Relaxed structures: Cmcm Fe3Al2Si4(001) on Fm-3m Cu(110)

2 cells of Fe3Al2Si4(001) on 5 of Cu(110), with [100] along [001]; the film is strained by +4.3% and −1.4% in the plane and −0.2% along its normal. The learned potential PET-MAD placed the film on the substrate, for up to three pairs of terminations. DFT then relaxed up to 6 Å on each side of the interface, with the rest of the substrate held and the rest of the film rigid, and the same atoms of each slab alone.

The interface (12 Al, 50 Cu, 18 Fe and 24 Si atoms), relaxed in r2SCAN+rVV10:
104
Lattice="0 3.5694 0 -12.6197 0 0 0 0 40.32" pbc="T T F"
Cu -11.354 1.783 6.912
Cu -8.83 1.783 6.912
Cu -6.306 1.783 6.912
Cu -3.782 1.783 6.912
Cu -1.258 1.783 6.912
Cu -12.616 3.568 8.047
Cu -10.092 3.568 8.047
Cu -7.568 3.568 8.047
Cu -5.044 3.568 8.047
Cu -2.52 3.568 8.047
Cu -11.353 1.785 9.345
Cu -8.829 1.785 9.345
Cu -6.305 1.785 9.345
Cu -3.781 1.785 9.345
Cu -1.257 1.785 9.345
Cu -12.618 0 10.58
Cu -10.094 0 10.58
Cu -7.57 0 10.58
Cu -5.046 0 10.58
Cu -2.523 0 10.58
Cu -11.358 1.785 11.818
Cu -8.834 1.785 11.818
Cu -6.31 1.785 11.818
Cu -3.786 1.785 11.818
Cu -1.262 1.785 11.818
Cu -7.565 0 13.017
Cu -10.111 0 13.052
Cu -5.018 0 13.088
Cu -2.518 0 13.136
Cu -0.022 0 13.111
Cu -11.392 1.785 14.315
Cu -8.837 1.785 14.256
Cu -6.277 1.785 14.277
Cu -3.754 1.785 14.423
Cu -1.273 1.785 14.437
Cu -7.556 0 15.437
Cu -10.106 0 15.511
Cu -4.997 0 15.613
Cu -0.046 0 15.681
Cu -2.514 0 15.76
Cu -8.82 1.785 16.719
Cu -6.237 1.785 16.718
Cu -11.408 1.785 16.777
Cu -3.772 1.785 17.046
Cu -1.277 1.785 17.119
Cu -7.497 0 17.816
Cu -9.976 0 17.953
Cu -5.064 0 18.243
Cu -2.665 0 18.426
Cu -0.053 0 18.488
Si -11.009 1.785 19.029
Si -6.531 1.785 19.093
Al -1.565 1.785 19.737
Al -8.331 0 20.017
Fe -4.433 1.785 20.105
Fe -10.789 0 20.325
Si -3.117 0.001 21.031
Si -5.546 0 21.244
Fe -0.759 0.001 21.388
Si -11.98 1.785 21.402
Fe -7.063 1.786 21.372
Si -9.531 1.785 21.461
Fe -4.518 1.782 22.593
Al -1.966 1.787 22.677
Fe -10.828 3.567 22.689
Al -8.177 0.002 22.8
Si -0.368 0.003 23.663
Si -6.596 1.787 23.67
Si -4.913 3.567 23.985
Si -11.272 1.782 24.054
Al -3.351 1.774 24.947
Al -9.661 3.559 24.947
Fe -7.054 0.009 25.099
Fe -0.744 1.794 25.099
Si -12.24 0.007 26.345
Fe -10.768 1.772 26.346
Si -8.338 1.772 26.346
Si -5.93 1.791 26.345
Fe -4.458 3.557 26.346
Si -2.028 3.557 26.346
Fe -7.055 0.001 27.59
Fe -0.745 1.786 27.59
Al -3.354 1.772 27.745
Al -9.664 3.557 27.745
Si -11.238 1.778 28.653
Si -4.928 3.562 28.653
Si -6.649 1.782 28.993
Si -0.34 3.567 28.993
Al -1.92 1.781 29.926
Al -8.229 3.566 29.926
Fe -4.524 1.778 30.024
Fe -10.834 3.563 30.024
Fe -7.088 1.783 31.27
Fe -0.778 3.567 31.27
Si -11.949 1.78 31.43
Si -9.509 1.78 31.41
Si -5.639 3.565 31.43
Si -3.199 3.564 31.41
Fe -4.456 1.782 32.416
Fe -10.766 3.567 32.416
Al -1.892 1.784 32.828
Al -8.202 3.568 32.828
Si -6.423 1.781 33.526
Si -0.113 3.566 33.526

The strained slab of Cmcm Fe3Al2Si4(001) alone (12 Al, 18 Fe and 24 Si atoms), relaxed in r2SCAN+rVV10:
54
Lattice="0 3.5694 0 -12.6197 0 0 0 0 28" pbc="T T F"
Si -10.545 1.786 6.706
Si -6.423 1.786 6.828
Al -8.177 0.002 7.566
Al -1.93 1.786 7.697
Fe -10.666 0.002 7.925
Fe -4.46 1.786 8.022
Si -11.99 1.786 8.845
Si -5.644 0.002 8.965
Si -3.223 0.002 8.975
Fe -0.779 0.002 9.102
Si -9.492 1.786 9.133
Fe -7.071 1.787 9.159
Fe -10.827 3.568 10.34
Fe -4.524 1.783 10.398
Al -8.193 0.003 10.496
Al -1.931 1.788 10.492
Si -0.318 0.003 11.367
Si -6.625 1.789 11.418
Si -11.248 1.783 11.723
Si -4.932 3.567 11.747
Al -3.352 1.775 12.681
Al -9.662 3.56 12.681
Fe -7.055 0.01 12.833
Fe -0.745 1.795 12.833
Si -12.241 0.008 14.08
Fe -10.769 1.773 14.08
Si -8.339 1.773 14.08
Si -5.931 1.792 14.08
Fe -4.46 3.558 14.08
Si -2.029 3.558 14.08
Fe -7.056 0.002 15.325
Fe -0.746 1.787 15.325
Al -3.356 1.773 15.48
Al -9.665 3.558 15.48
Si -11.239 1.778 16.387
Si -4.929 3.563 16.387
Si -6.651 1.783 16.727
Si -0.341 3.568 16.727
Al -1.921 1.782 17.66
Al -8.23 3.567 17.66
Fe -4.525 1.779 17.758
Fe -10.835 3.564 17.758
Fe -7.089 1.784 19.005
Fe -0.779 3.568 19.005
Si -9.51 1.781 19.144
Si -3.2 3.565 19.144
Si -11.95 1.781 19.164
Si -5.64 3.566 19.164
Fe -4.457 1.783 20.151
Fe -10.767 3.568 20.151
Al -8.203 0 20.563
Al -1.893 1.785 20.563
Si -6.424 1.782 21.26
Si -0.114 3.567 21.26

The interface (12 Al, 50 Cu, 18 Fe and 24 Si atoms), relaxed in r2SCAN+rVV10:
104
Lattice="0 3.5694 0 -12.6197 0 0 0 0 40.32" pbc="T T F"
Cu -11.354 1.783 7.099
Cu -8.83 1.783 7.099
Cu -6.306 1.783 7.099
Cu -3.782 1.783 7.099
Cu -1.258 1.783 7.099
Cu -12.616 3.568 8.234
Cu -10.092 3.568 8.234
Cu -7.568 3.568 8.234
Cu -5.044 3.568 8.234
Cu -2.52 3.568 8.234
Cu -11.353 1.785 9.531
Cu -8.829 1.785 9.531
Cu -6.305 1.785 9.531
Cu -3.781 1.785 9.531
Cu -1.257 1.785 9.531
Cu -12.618 0 10.766
Cu -10.094 0 10.766
Cu -7.57 0 10.766
Cu -5.046 0 10.766
Cu -2.523 0 10.766
Cu -11.358 1.785 12.005
Cu -8.834 1.785 12.005
Cu -6.31 1.785 12.005
Cu -3.786 1.785 12.005
Cu -1.262 1.785 12.005
Cu -2.537 3.556 13.242
Cu -12.604 0.005 13.252
Cu -10.082 0.019 13.273
Cu -7.569 3.569 13.288
Cu -5.063 3.551 13.275
Cu -1.257 1.77 14.448
Cu -3.803 1.738 14.506
Cu -11.336 1.829 14.537
Cu -8.819 1.821 14.538
Cu -6.323 1.753 14.567
Cu -12.6 0.044 15.731
Cu -2.53 3.492 15.712
Cu -10.074 0.101 15.788
Cu -5.069 3.466 15.786
Cu -7.57 0.017 15.85
Cu -1.237 1.757 16.863
Cu -3.75 1.548 17.005
Cu -8.837 1.911 17.079
Cu -11.408 2.018 17.092
Cu -6.306 1.69 17.155
Cu -2.369 3.229 18.203
Cu -10.263 0.333 18.293
Cu -0.103 0.312 18.289
Cu -4.898 3.229 18.273
Cu -7.583 0.098 18.486
Al -3.318 1.296 19.5
Al -9.257 2.25 19.557
Fe -11.806 2.313 19.717
Fe -5.803 1.182 19.821
Si -10.761 0.6 20.807
Si -0.601 0.897 20.77
Si -6.969 2.682 20.939
Fe -2.12 2.809 20.948
Si -4.585 2.936 20.854
Fe -8.376 0.77 21.087
Fe -12.167 2.679 22.192
Fe -5.871 0.891 22.271
Al -3.247 0.987 22.319
Al -9.56 2.574 22.365
Si -1.655 2.715 23.22
Si -7.983 0.858 23.313
Si -12.597 0.904 23.574
Si -6.289 2.665 23.636
Al -4.677 0.886 24.507
Al -11.014 2.676 24.514
Fe -2.07 0.913 24.698
Fe -8.394 2.661 24.741
Fe -12.125 0.884 25.938
Si -9.694 0.884 25.939
Si -7.287 0.903 25.938
Fe -5.815 2.669 25.938
Si -3.384 2.669 25.939
Si -0.977 2.688 25.938
Fe -2.102 0.898 27.183
Fe -8.411 2.682 27.183
Al -4.711 0.884 27.338
Al -11.021 2.669 27.338
Si -12.598 0.887 28.25
Si -6.288 2.672 28.25
Si -8.006 0.893 28.571
Si -1.696 2.678 28.571
Al -3.266 0.892 29.501
Al -9.576 2.676 29.501
Fe -5.878 0.888 29.638
Fe -12.188 2.673 29.638
Si -10.887 0.89 30.904
Fe -8.459 0.893 30.879
Si -0.739 0.891 30.874
Si -7.048 2.676 30.874
Si -4.578 2.675 30.904
Fe -2.15 2.677 30.879
Fe -5.862 0.891 32.066
Fe -12.171 2.675 32.066
Al -3.287 0.891 32.399
Al -9.597 2.676 32.399
Si -7.893 0.893 33.245
Si -1.583 2.678 33.245
Si -12.187 0.892 33.314
Si -5.877 2.676 33.314

The strained slab of Cmcm Fe3Al2Si4(001) alone (12 Al, 18 Fe and 24 Si atoms), relaxed in r2SCAN+rVV10:
54
Lattice="0 3.5694 0 -12.6197 0 0 0 0 26.88" pbc="T T F"
Al -3.182 0.875 6.55
Al -9.492 2.66 6.55
Fe -5.677 0.875 6.823
Fe -11.987 2.66 6.823
Si -0.664 0.875 7.643
Si -6.973 2.66 7.643
Si -10.835 0.875 7.777
Si -4.525 2.66 7.777
Fe -8.395 0.875 7.931
Fe -2.085 2.66 7.931
Fe -5.834 0.874 9.182
Fe -12.144 2.659 9.182
Al -3.229 0.876 9.303
Al -9.539 2.66 9.303
Si -7.942 0.876 10.192
Si -1.632 2.66 10.192
Si -12.566 0.874 10.528
Si -6.257 2.659 10.528
Al -4.674 0.872 11.452
Al -10.984 2.656 11.452
Fe -2.051 0.877 11.653
Fe -8.361 2.662 11.653
Fe -12.104 0.868 12.875
Si -9.673 0.868 12.875
Si -7.266 0.886 12.874
Fe -5.794 2.652 12.875
Si -3.363 2.652 12.875
Si -0.956 2.671 12.874
Fe -2.08 0.881 14.12
Fe -8.39 2.666 14.12
Al -4.69 0.868 14.274
Al -11 2.652 14.274
Si -12.576 0.871 15.187
Si -6.266 2.656 15.187
Si -7.985 0.877 15.508
Si -1.675 2.661 15.508
Al -3.245 0.875 16.438
Al -9.555 2.66 16.438
Fe -5.857 0.871 16.574
Fe -12.167 2.656 16.574
Si -10.866 0.874 17.84
Fe -8.438 0.876 17.816
Si -0.718 0.875 17.811
Si -7.027 2.66 17.811
Si -4.556 2.659 17.84
Fe -2.128 2.661 17.816
Fe -5.84 0.874 19.002
Fe -12.15 2.659 19.002
Al -3.266 0.875 19.336
Al -9.576 2.659 19.336
Si -7.872 0.877 20.181
Si -1.562 2.661 20.181
Si -12.165 0.875 20.251
Si -5.856 2.66 20.251

The interface (12 Al, 50 Cu, 18 Fe and 24 Si atoms), relaxed in r2SCAN+rVV10:
104
Lattice="0 3.5694 0 -12.6197 0 0 0 0 40.32" pbc="T T F"
Cu -11.354 1.783 7.001
Cu -8.83 1.783 7.001
Cu -6.306 1.783 7.001
Cu -3.782 1.783 7.001
Cu -1.258 1.783 7.001
Cu -12.616 3.568 8.136
Cu -10.092 3.568 8.136
Cu -7.568 3.568 8.136
Cu -5.044 3.568 8.136
Cu -2.52 3.568 8.136
Cu -11.353 1.785 9.433
Cu -8.829 1.785 9.433
Cu -6.305 1.785 9.433
Cu -3.781 1.785 9.433
Cu -1.257 1.785 9.433
Cu -12.618 0 10.668
Cu -10.094 0 10.668
Cu -7.57 0 10.668
Cu -5.046 0 10.668
Cu -2.523 0 10.668
Cu -11.358 1.785 11.906
Cu -8.834 1.785 11.906
Cu -6.31 1.785 11.906
Cu -3.786 1.785 11.906
Cu -1.262 1.785 11.906
Cu -0.002 0 13.106
Cu -10.084 0 13.184
Cu -7.567 0 13.178
Cu -5.053 0 13.197
Cu -2.544 0 13.177
Cu -11.342 1.785 14.382
Cu -6.308 1.786 14.446
Cu -1.292 1.785 14.384
Cu -8.83 1.785 14.451
Cu -3.807 1.786 14.469
Cu -0.022 0.001 15.506
Cu -10.073 0.001 15.735
Cu -7.57 0.001 15.691
Cu -2.568 0.001 15.703
Cu -5.038 0.002 15.762
Cu -11.348 1.786 16.842
Cu -1.349 1.786 16.866
Cu -8.847 1.786 17.03
Cu -6.273 1.787 16.958
Cu -3.802 1.787 17.072
Cu -0.072 0.001 17.809
Cu -7.473 0.002 18.136
Cu -2.493 0.003 18.308
Cu -10.229 0.002 18.35
Cu -4.994 0.003 18.402
Si -6.262 1.788 19.384
Si -1.659 1.788 19.649
Si -12.142 0.005 19.907
Si -8.62 0.006 20.019
Al -3.645 0.005 20.533
Al -10.233 1.79 20.701
Fe -6.387 0.004 20.841
Fe -12.608 1.79 21.174
Si -5.04 1.79 21.999
Si -7.49 1.79 22.133
Fe -2.623 1.79 22.113
Si -1.224 0.005 22.179
Fe -8.932 0.006 22.257
Si -11.387 0.005 22.38
Fe -6.358 0.002 23.371
Al -3.778 0.007 23.499
Fe -0.059 1.787 23.516
Al -10.009 1.792 23.615
Si -8.452 0.008 24.514
Si -2.199 1.793 24.473
Si -6.757 1.787 24.809
Si -0.492 0.002 24.875
Al -11.502 1.779 25.761
Al -5.192 3.564 25.761
Fe -2.585 0.014 25.913
Fe -8.895 1.799 25.913
Si -7.771 0.011 27.16
Fe -6.3 1.778 27.16
Si -3.869 1.777 27.161
Si -1.462 1.796 27.16
Fe -12.609 3.562 27.16
Si -10.179 3.562 27.161
Fe -2.586 0.006 28.405
Fe -8.896 1.791 28.405
Al -11.505 1.778 28.56
Al -5.196 3.562 28.56
Si -6.756 1.783 29.474
Si -0.446 3.567 29.474
Si -8.462 0.002 29.816
Si -2.152 1.787 29.816
Al -3.748 0.001 30.688
Al -10.058 1.786 30.688
Fe -0.054 1.784 30.841
Fe -6.364 3.568 30.841
Fe -8.924 0 32.069
Fe -2.614 1.785 32.069
Si -11.377 0 32.155
Si -5.067 1.785 32.155
Si -1.218 0 32.456
Si -7.528 1.785 32.456
Fe -6.214 0.001 33.209
Fe -12.524 1.785 33.209
Al -10.045 1.784 33.412
Al -3.735 3.568 33.412

The strained slab of Cmcm Fe3Al2Si4(001) alone (12 Al, 18 Fe and 24 Si atoms), relaxed in r2SCAN+rVV10:
54
Lattice="0 3.5694 0 -12.6197 0 0 0 0 26.88" pbc="T T F"
Si -0.215 0.009 6.519
Si -6.526 1.793 6.519
Si -8.39 0.008 6.631
Si -2.08 1.793 6.631
Al -3.783 0.008 7.498
Al -10.093 1.793 7.498
Fe -6.346 0.009 7.838
Fe -0.035 1.794 7.838
Si -11.371 0.008 8.978
Fe -8.942 0.009 9.038
Si -1.218 0.008 8.999
Si -7.527 1.793 8.999
Si -5.062 1.793 8.978
Fe -2.632 1.794 9.038
Fe -6.359 0.006 10.278
Fe -0.049 1.79 10.278
Al -3.754 0.01 10.406
Al -10.063 1.795 10.406
Si -8.486 0.011 11.321
Si -2.177 1.796 11.321
Si -0.471 0.005 11.672
Si -6.78 1.79 11.672
Al -11.504 1.783 12.6
Al -5.194 3.567 12.6
Fe -2.587 0.018 12.752
Fe -8.897 1.802 12.752
Si -7.773 0.015 13.999
Fe -6.301 1.781 13.999
Si -3.871 1.781 14
Si -1.463 1.799 13.999
Fe -12.611 3.565 13.999
Si -10.181 3.565 14
Fe -2.588 0.01 15.244
Fe -8.898 1.794 15.244
Al -11.507 1.781 15.399
Al -5.197 3.565 15.399
Si -0.448 0.001 16.313
Si -6.757 1.786 16.313
Si -8.464 0.006 16.656
Si -2.154 1.79 16.656
Al -3.75 0.004 17.527
Al -10.06 1.789 17.527
Fe -6.366 0.002 17.68
Fe -0.056 1.787 17.68
Fe -8.926 0.003 18.908
Fe -2.616 1.788 18.908
Si -11.379 0.003 18.995
Si -5.069 1.788 18.995
Si -1.22 0.003 19.296
Si -7.53 1.788 19.296
Fe -6.216 0.004 20.048
Fe -12.525 1.789 20.048
Al -3.737 0.002 20.251
Al -10.046 1.787 20.251
